Relaxed crystal structures

Zn2TiON2 (Cmc21), relaxed in r2SCAN:
{"group": "Cmc2_1", "cell": {"a": 9.656, "b": 5.635, "c": 5.343}, "sites": [["Zn", "8b", 0.1786, 0.1464, 0], ["Ti", "4a", 0, 0.3331, 0.4812], ["O", "4a", 0, 0.3498, 0.8424], ["N", "8b", 0.1567, 0.1797, 0.3675]]}

ZnTiN2 (I-42d), relaxed in r2SCAN:
{"group": "I-42d", "cell": {"a": 4.576, "c": 9.133}, "sites": [["Zn", "4a", 0, 0, 0], ["Ti", "4b", 0, 0, 0.5], ["N", "8d", 0.2726, 0.25, 0.125]]}

ZnTiN2 (P-4m2), relaxed in r2SCAN:
{"group": "P-4m2", "cell": {"a": 3.243, "c": 4.531}, "sites": [["Zn", "1a", 0, 0, 0], ["Ti", "1c", 0.5, 0.5, 0.5], ["N", "2g", 0, 0.5, 0.2694]]}
